Relaxed point defects in RuGa2 (Fddd)

Each is one defect in a periodic cell, named by the atoms that it adds and removes. Nearby atoms may have rearranged, and its site needn't be the most stable one. Unless it was free, the lattice is the bulk crystal's, which may come from another functional.

Ru in place of one Ga atom (Ga31Ru17, charge -2, atomic moments summing to 2.9 μB), relaxed in r2SCAN:
48
Lattice="-9.4525 0 0 -4.7263 -8.1861 0 -4.7263 0 8.682" pbc="T T T"
Ru -11.119 -3.029 1.045
Ru -13.598 -7.166 1.08
Ru -8.868 -7.175 1.087
Ga -11.311 -5.686 1.102
Ga -6.408 -5.684 1.08
Ga -8.856 -4.48 1.082
Ru -4.142 -4.31 1.062
Ru -6.653 -3.033 1.101
Ga -8.864 -1.669 1.089
Ga -4.12 -1.694 1.088
Ga -6.492 -0.36 1.086
Ga -1.758 -0.344 1.071
Ga -7.659 -6.517 3.226
Ga -12.433 -3.728 3.192
Ga -5.303 -2.523 3.206
Ga -10.058 -2.419 3.249
Ru -2.932 -1.02 3.243
Ga -14.774 -7.838 3.266
Ga -10.055 -7.829 3.251
Ga -12.428 -6.515 3.256
Ru -5.359 -5.187 3.332
Ru -10.04 -5.134 3.26
Ga -7.727 -3.724 3.272
Ru -7.667 -1.017 3.268
Ru -15.952 -7.188 5.43
Ru -11.22 -7.158 5.423
Ga -8.855 -5.782 5.414
Ga -6.482 -4.466 5.418
Ga -11.214 -4.447 5.418
Ru -13.575 -3.065 5.414
Ru -8.895 -3.065 5.425
Ga -11.22 -1.669 5.423
Ga -6.478 -1.683 5.418
Ga -8.846 -0.392 5.431
Ga -4.117 -0.381 5.407
Ga -13.582 -5.787 5.455
Ru -7.595 -5.171 7.52
Ga -17.151 -7.828 7.587
Ga -12.415 -7.814 7.595
Ga -14.792 -6.515 7.623
Ga -10.026 -6.492 7.592
Ru -12.394 -5.125 7.589
Ga -14.748 -3.725 7.573
Ga -10.061 -3.713 7.647
Ga -7.7 -2.502 7.603
Ga -12.411 -2.406 7.581
Ru -10.037 -1.022 7.598
Ru -5.312 -1.012 7.58

Ru in place of one Ga atom (Ga31Ru17, charge -4, atomic moments summing to 1 μB), relaxed in r2SCAN:
48
Lattice="-9.4525 0 0 -4.7263 -8.1861 0 -4.7263 0 8.682" pbc="T T T"
Ru -13.592 -7.218 1.092
Ru -8.83 -7.187 1.096
Ga -6.376 -5.66 1.112
Ga -11.435 -5.584 1.121
Ga -8.866 -4.476 1.081
Ru -4.208 -4.234 1.093
Ru -11.06 -2.99 1.053
Ru -6.73 -2.977 1.057
Ga -8.87 -1.651 1.077
Ga -4.099 -1.725 1.071
Ga -6.483 -0.348 1.076
Ga -1.763 -0.334 1.066
Ga -10.043 -7.837 3.242
Ga -7.646 -6.516 3.229
Ga -12.411 -3.736 3.183
Ga -5.289 -2.584 3.158
Ru -2.922 -1.017 3.248
Ga -14.777 -7.853 3.269
Ga -12.426 -6.531 3.262
Ru -10.043 -5.147 3.255
Ga -7.703 -3.737 3.255
Ga -10.039 -2.418 3.25
Ru -7.648 -1.021 3.273
Ru -5.323 -5.23 3.374
Ru -15.95 -7.187 5.44
Ru -11.206 -7.161 5.422
Ga -8.861 -5.793 5.415
Ga -11.212 -4.454 5.42
Ga -6.486 -4.476 5.415
Ru -13.577 -3.08 5.41
Ru -8.896 -3.078 5.418
Ga -11.211 -1.675 5.416
Ga -6.459 -1.702 5.393
Ga -8.834 -0.403 5.426
Ga -4.107 -0.383 5.405
Ga -13.583 -5.812 5.491
Ru -7.613 -5.167 7.514
Ga -17.159 -7.812 7.59
Ga -12.42 -7.813 7.587
Ga -10.028 -6.482 7.618
Ru -12.38 -5.135 7.597
Ga -14.756 -3.737 7.573
Ga -7.697 -2.511 7.605
Ga -12.431 -2.39 7.554
Ru -10.034 -1.008 7.575
Ru -5.332 -1.014 7.555
Ga -14.816 -6.516 7.678
Ga -10.073 -3.689 7.653

Ga in place of one Ru atom (Ga65Ru31, charge +4, atomic moments summing to 1 μB), relaxed in r2SCAN:
96
Lattice="0 -8.1861 -8.682 0 8.1861 -8.682 9.4525 -8.1861 0" pbc="T T T"
Ga 7.542 -5.687 -16.269
Ga 5.26 -4.424 -16.293
Ru 2.95 -3.068 -16.27
Ru 8.888 -5.195 -14.18
Ga 8.851 -10.625 -14.094
Ga 6.486 -6.523 -14.097
Ru 4.143 -5.108 -14.11
Ga 1.772 -3.741 -14.102
Ga 6.483 -3.733 -14.119
Ga 4.144 -2.414 -14.107
Ru 1.764 -0.982 -14.131
Ga 8.826 -7.901 -14.021
Ru 2.953 -7.15 -11.952
Ga 7.699 -4.459 -11.957
Ga 7.689 -9.864 -11.928
Ga 5.32 -8.532 -11.936
Ru 7.687 -7.151 -11.929
Ga 5.328 -5.762 -11.943
Ga 2.963 -4.45 -11.935
Ru 0.594 -3.069 -11.937
Ru 5.345 -3.072 -11.937
Ga 2.964 -1.685 -11.941
Ga 7.701 -1.674 -11.914
Ga 0.625 -0.372 -11.907
Ga 5.328 -0.374 -11.932
Ru 2.97 1.015 -11.921
Ga 0.578 2.416 -11.918
Ga 8.821 -14.613 -9.866
Ga 8.851 -11.885 -9.78
Ga 6.496 -10.586 -9.776
Ru 4.13 -9.196 -9.774
Ru 8.856 -9.202 -9.762
Ga 1.825 -7.849 -9.833
Ga 6.505 -7.812 -9.759
Ga 4.155 -6.502 -9.786
Ga 8.86 -6.501 -9.763
Ru 6.498 -5.107 -9.772
Ga 4.147 -3.725 -9.767
Ga 8.859 -3.734 -9.771
Ga 1.771 -2.399 -9.772
Ga 6.485 -2.409 -9.755
Ru 4.138 -1.024 -9.763
Ga 1.777 0.374 -9.756
Ga 6.485 0.382 -9.774
Ga 4.131 1.688 -9.763
Ru 1.78 3.082 -9.769
Ru 1.769 -5.153 -9.738
Ru 8.894 -0.935 -9.696
Ru 7.683 -11.262 -7.585
Ga 5.365 -9.877 -7.601
Ga 3.066 -8.621 -7.573
Ga 7.683 -8.536 -7.591
Ga 0.591 -7.161 -7.597
Ru 5.311 -7.162 -7.597
Ga 7.684 -5.781 -7.603
Ga 3.068 -5.701 -7.619
Ga 5.365 -4.44 -7.594
Ga 0.594 -4.327 -7.615
Ru 2.952 -3.075 -7.606
Ru 7.686 -3.067 -7.603
Ga 5.265 -1.705 -7.582
Ga 0.595 -1.632 -7.594
Ga 2.956 -0.352 -7.599
Ga 7.549 -0.446 -7.606
Ru 0.591 1.025 -7.596
Ru 5.319 1.023 -7.595
Ga 2.956 2.405 -7.594
Ga 0.596 3.685 -7.6
Ga 0.596 6.371 -7.578
Ga 8.86 -10.589 -5.421
Ru 6.504 -9.213 -5.425
Ga 4.158 -7.823 -5.407
Ga 8.857 -7.818 -5.428
Ga 6.501 -6.506 -5.433
Ru 4.125 -5.117 -5.426
Ru 8.854 -5.111 -5.433
Ga 1.77 -3.725 -5.422
Ga 6.496 -3.734 -5.418
Ga 4.122 -2.412 -5.413
Ru 1.78 -1.024 -5.425
Ru 6.503 -1.022 -5.412
Ga 4.128 0.367 -5.43
Ga 1.773 1.677 -5.438
Ga 1.824 -6.478 -5.35
Ru 7.667 -7.172 -3.266
Ga 5.32 -5.778 -3.258
Ga 2.958 -4.452 -3.255
Ga 7.688 -4.449 -3.265
Ru 0.595 -3.067 -3.254
Ru 5.318 -3.07 -3.255
Ga 2.959 -1.674 -3.258
Ga 0.578 -0.358 -3.27
Ga 0.626 2.43 -3.29
Ru 6.508 -5.108 -1.096
Ga 4.122 -3.72 -1.099
Ga 1.771 -2.414 -1.088

One Ru vacancy (Ga64Ru31, charge +2), relaxed in r2SCAN:
95
Lattice="0 -8.1861 -8.682 0 8.1861 -8.682 9.4525 -8.1861 0" pbc="T T T"
Ga 5.273 -4.437 -16.291
Ru 2.963 -3.072 -16.276
Ga 7.585 -5.713 -16.241
Ga 8.874 -10.584 -14.122
Ga 8.894 -7.796 -14.121
Ga 6.485 -6.528 -14.09
Ru 8.856 -5.165 -14.136
Ru 4.136 -5.113 -14.106
Ga 1.774 -3.736 -14.106
Ga 6.485 -3.738 -14.113
Ga 4.142 -2.409 -14.113
Ru 1.782 -0.972 -14.134
Ga 7.7 -9.861 -11.945
Ga 5.32 -8.54 -11.939
Ru 2.946 -7.165 -11.942
Ru 7.688 -7.166 -11.932
Ga 5.321 -5.769 -11.936
Ga 2.954 -4.458 -11.935
Ga 7.687 -4.458 -11.941
Ru 0.596 -3.069 -11.935
Ru 5.32 -3.072 -11.937
Ga 2.956 -1.678 -11.94
Ga 7.688 -1.677 -11.932
Ga 0.598 -0.357 -11.933
Ga 5.32 -0.366 -11.938
Ru 2.962 1.028 -11.933
Ga 0.593 2.414 -11.928
Ga 8.891 -14.722 -9.762
Ga 8.876 -11.93 -9.751
Ga 6.51 -10.595 -9.781
Ru 4.105 -9.195 -9.765
Ru 8.863 -9.213 -9.765
Ga 1.734 -7.792 -9.754
Ga 6.508 -7.821 -9.762
Ga 4.143 -6.527 -9.785
Ga 8.863 -6.503 -9.766
Ru 6.498 -5.113 -9.77
Ga 4.147 -3.734 -9.76
Ga 8.858 -3.734 -9.767
Ga 1.773 -2.405 -9.767
Ga 6.487 -2.407 -9.762
Ru 4.133 -1.022 -9.769
Ga 1.77 0.364 -9.765
Ga 6.486 0.379 -9.78
Ga 4.124 1.684 -9.762
Ru 1.777 3.083 -9.764
Ru 1.784 -5.164 -9.738
Ru 8.858 -0.971 -9.741
Ru 7.668 -11.254 -7.593
Ga 5.362 -9.881 -7.606
Ga 3.049 -8.604 -7.568
Ga 7.693 -8.541 -7.592
Ru 5.332 -7.165 -7.597
Ga 7.693 -5.779 -7.6
Ga 3.055 -5.711 -7.63
Ga 0.595 -4.506 -7.596
Ga 5.365 -4.438 -7.586
Ru 2.966 -3.067 -7.599
Ru 7.672 -3.072 -7.599
Ga 0.594 -1.693 -7.595
Ga 5.279 -1.694 -7.584
Ga 2.945 -0.355 -7.602
Ga 7.592 -0.417 -7.628
Ru 0.59 1.024 -7.596
Ru 5.302 1.02 -7.594
Ga 2.947 2.407 -7.591
Ga 0.593 3.749 -7.598
Ga 0.595 6.558 -7.596
Ga 8.856 -10.593 -5.427
Ru 6.502 -9.21 -5.423
Ga 4.143 -7.806 -5.41
Ga 8.86 -7.821 -5.425
Ga 1.735 -6.539 -5.432
Ga 6.504 -6.501 -5.43
Ru 4.101 -5.125 -5.431
Ru 8.859 -5.103 -5.43
Ga 1.758 -3.745 -5.437
Ga 6.51 -3.729 -5.411
Ga 4.118 -2.41 -5.412
Ru 1.773 -1.027 -5.428
Ru 6.533 -1.01 -5.429
Ga 4.122 0.366 -5.43
Ga 1.765 1.684 -5.429
Ru 7.672 -7.159 -3.258
Ga 5.32 -5.778 -3.253
Ga 2.943 -4.451 -3.263
Ru 0.586 -3.069 -3.256
Ru 5.316 -3.07 -3.255
Ga 0.59 -0.357 -3.263
Ga 0.597 2.414 -3.263
Ga 7.696 -4.45 -3.249
Ga 2.942 -1.674 -3.247
Ru 6.539 -5.126 -1.079
Ga 4.12 -3.727 -1.098
Ga 1.756 -2.395 -1.074

Ga in place of one Ru atom (Ga65Ru31, charge +3), relaxed in r2SCAN:
96
Lattice="0 -8.1861 -8.682 0 8.1861 -8.682 9.4525 -8.1861 0" pbc="T T T"
Ga 7.543 -5.684 -16.278
Ga 5.258 -4.417 -16.297
Ru 2.946 -3.074 -16.269
Ru 8.89 -5.195 -14.188
Ga 8.845 -10.636 -14.09
Ga 6.497 -6.529 -14.103
Ru 4.144 -5.112 -14.114
Ga 1.769 -3.746 -14.101
Ga 6.484 -3.734 -14.124
Ga 4.136 -2.418 -14.095
Ru 1.771 -1.037 -14.083
Ga 8.842 -7.92 -14.026
Ru 2.951 -7.154 -11.959
Ga 7.705 -4.457 -11.961
Ga 2.976 -4.439 -11.95
Ga 7.689 -9.865 -11.928
Ga 5.315 -8.531 -11.933
Ru 7.689 -7.153 -11.936
Ga 5.332 -5.762 -11.95
Ru 0.587 -3.068 -11.938
Ru 5.374 -3.072 -11.939
Ga 2.977 -1.692 -11.929
Ga 7.709 -1.671 -11.911
Ga 0.626 -0.38 -11.899
Ga 5.333 -0.371 -11.929
Ru 2.967 1.017 -11.917
Ga 0.586 2.412 -11.933
Ga 8.84 -14.594 -9.865
Ga 8.847 -11.876 -9.785
Ga 6.487 -10.58 -9.772
Ru 4.132 -9.187 -9.767
Ru 8.85 -9.195 -9.758
Ga 1.824 -7.804 -9.81
Ga 6.499 -7.808 -9.761
Ga 4.148 -6.487 -9.791
Ga 8.859 -6.496 -9.77
Ru 1.78 -5.099 -9.789
Ru 6.496 -5.109 -9.776
Ga 4.137 -3.72 -9.782
Ga 8.86 -3.73 -9.775
Ga 1.767 -2.394 -9.775
Ga 6.484 -2.408 -9.752
Ru 4.139 -1.018 -9.76
Ga 1.777 0.379 -9.753
Ga 6.496 0.39 -9.769
Ga 4.134 1.692 -9.766
Ru 1.775 3.084 -9.774
Ru 8.9 -0.932 -9.688
Ru 7.682 -11.259 -7.587
Ga 5.345 -9.868 -7.595
Ga 3.023 -8.605 -7.556
Ga 7.677 -8.535 -7.591
Ga 0.609 -7.161 -7.593
Ru 5.298 -7.161 -7.599
Ga 7.677 -5.781 -7.607
Ga 3.024 -5.718 -7.637
Ga 5.343 -4.447 -7.604
Ga 0.595 -4.34 -7.637
Ru 2.949 -3.067 -7.608
Ru 7.685 -3.071 -7.604
Ga 5.263 -1.709 -7.581
Ga 0.592 -1.637 -7.594
Ga 2.953 -0.353 -7.596
Ga 7.55 -0.448 -7.6
Ru 0.588 1.026 -7.598
Ru 5.319 1.024 -7.596
Ga 2.954 2.407 -7.598
Ga 0.593 3.689 -7.603
Ga 0.595 6.382 -7.557
Ga 8.861 -10.592 -5.421
Ru 6.505 -9.211 -5.425
Ga 4.153 -7.833 -5.405
Ga 8.857 -7.823 -5.425
Ga 1.826 -6.516 -5.374
Ga 6.496 -6.512 -5.436
Ru 4.128 -5.121 -5.438
Ru 8.849 -5.117 -5.439
Ga 1.767 -3.739 -5.432
Ga 6.488 -3.741 -5.424
Ga 4.115 -2.419 -5.414
Ru 1.776 -1.025 -5.425
Ru 6.495 -1.027 -5.411
Ga 4.131 0.362 -5.429
Ga 1.774 1.673 -5.443
Ru 7.671 -7.17 -3.262
Ga 5.316 -5.776 -3.264
Ga 2.959 -4.454 -3.262
Ga 7.687 -4.448 -3.267
Ru 0.604 -3.065 -3.254
Ru 5.317 -3.07 -3.256
Ga 2.959 -1.671 -3.254
Ga 0.587 -0.35 -3.259
Ga 0.629 2.439 -3.3
Ru 6.501 -5.102 -1.099
Ga 4.114 -3.713 -1.1
Ga 1.769 -2.397 -1.081

One Ga vacancy (Ga63Ru32, charge -3), relaxed in r2SCAN:
95
Lattice="0 -8.1861 -8.682 0 8.1861 -8.682 9.4525 -8.1861 0" pbc="T T T"
Ga 5.361 -4.501 -16.274
Ru 2.942 -3.077 -16.281
Ga 6.542 -6.483 -14.177
Ga 8.856 -10.599 -14.111
Ga 8.857 -7.83 -14.101
Ru 4.133 -5.123 -14.112
Ga 1.768 -3.738 -14.108
Ga 6.488 -3.745 -14.098
Ga 4.13 -2.409 -14.117
Ru 1.778 -1.027 -14.108
Ru 8.843 -5.123 -14.021
Ga 2.971 -4.462 -11.955
Ga 7.692 -9.877 -11.933
Ga 5.319 -8.563 -11.939
Ru 2.961 -7.185 -11.95
Ru 7.67 -7.186 -11.926
Ga 5.319 -5.818 -11.938
Ga 7.664 -4.46 -11.923
Ru 0.582 -3.081 -11.938
Ru 5.315 -3.074 -11.938
Ga 2.956 -1.688 -11.934
Ga 7.683 -1.687 -11.941
Ga 0.592 -0.381 -11.933
Ga 5.317 -0.354 -11.94
Ru 2.95 1.02 -11.939
Ga 0.59 2.393 -11.909
Ru 1.788 -5.122 -9.856
Ga 8.885 -14.697 -9.781
Ga 6.528 -10.625 -9.783
Ru 4.12 -9.214 -9.77
Ru 8.876 -9.225 -9.756
Ga 1.77 -7.828 -9.775
Ga 6.477 -7.84 -9.768
Ga 8.85 -6.528 -9.758
Ru 6.499 -5.123 -9.766
Ga 4.137 -3.747 -9.779
Ga 8.858 -3.737 -9.767
Ga 1.786 -2.455 -9.76
Ga 6.493 -2.407 -9.761
Ru 4.141 -1.019 -9.777
Ru 8.854 -1.026 -9.77
Ga 1.769 0.334 -9.764
Ga 6.497 0.382 -9.76
Ga 4.131 1.682 -9.77
Ru 1.777 3.07 -9.771
Ga 4.084 -6.485 -9.703
Ga 9.007 -11.985 -9.567
Ga 7.991 -13.749 -7.626
Ru 7.602 -11.217 -7.591
Ga 5.314 -9.888 -7.613
Ga 7.69 -8.554 -7.601
Ga 2.961 -8.492 -7.6
Ru 0.591 -7.206 -7.597
Ru 5.346 -7.183 -7.604
Ga 7.68 -5.78 -7.595
Ga 2.658 -5.571 -7.57
Ga 5.276 -4.498 -7.606
Ru 7.688 -3.078 -7.595
Ru 3.029 -3.032 -7.604
Ga 0.592 -1.862 -7.597
Ga 5.32 -1.702 -7.58
Ga 2.945 -0.367 -7.597
Ga 7.671 -0.302 -7.598
Ru 0.589 1.009 -7.598
Ru 5.283 1.002 -7.59
Ga 2.959 2.407 -7.6
Ga 0.592 3.724 -7.599
Ga 0.591 6.515 -7.596
Ga 1.614 -3.797 -5.64
Ga 8.838 -10.639 -5.435
Ru 6.491 -9.206 -5.419
Ga 8.858 -7.852 -5.429
Ga 4.127 -7.804 -5.434
Ga 1.741 -6.508 -5.416
Ga 6.492 -6.503 -5.426
Ru 4.138 -5.125 -5.434
Ru 8.856 -5.117 -5.425
Ga 6.495 -3.745 -5.425
Ga 4.098 -2.44 -5.412
Ru 1.758 -1.039 -5.439
Ru 6.514 -1.028 -5.426
Ga 4.152 0.345 -5.425
Ga 1.775 1.659 -5.44
Ru 7.681 -7.168 -3.256
Ga 5.319 -5.756 -3.255
Ga 2.905 -4.425 -3.322
Ru 0.597 -3.08 -3.256
Ru 5.316 -3.077 -3.256
Ga 2.946 -1.691 -3.261
Ga 0.594 -0.381 -3.264
Ga 0.595 2.392 -3.284
Ga 7.727 -4.428 -3.196
Ru 6.497 -5.125 -1.08
Ga 4.13 -3.745 -1.087
Ga 1.768 -2.411 -1.084
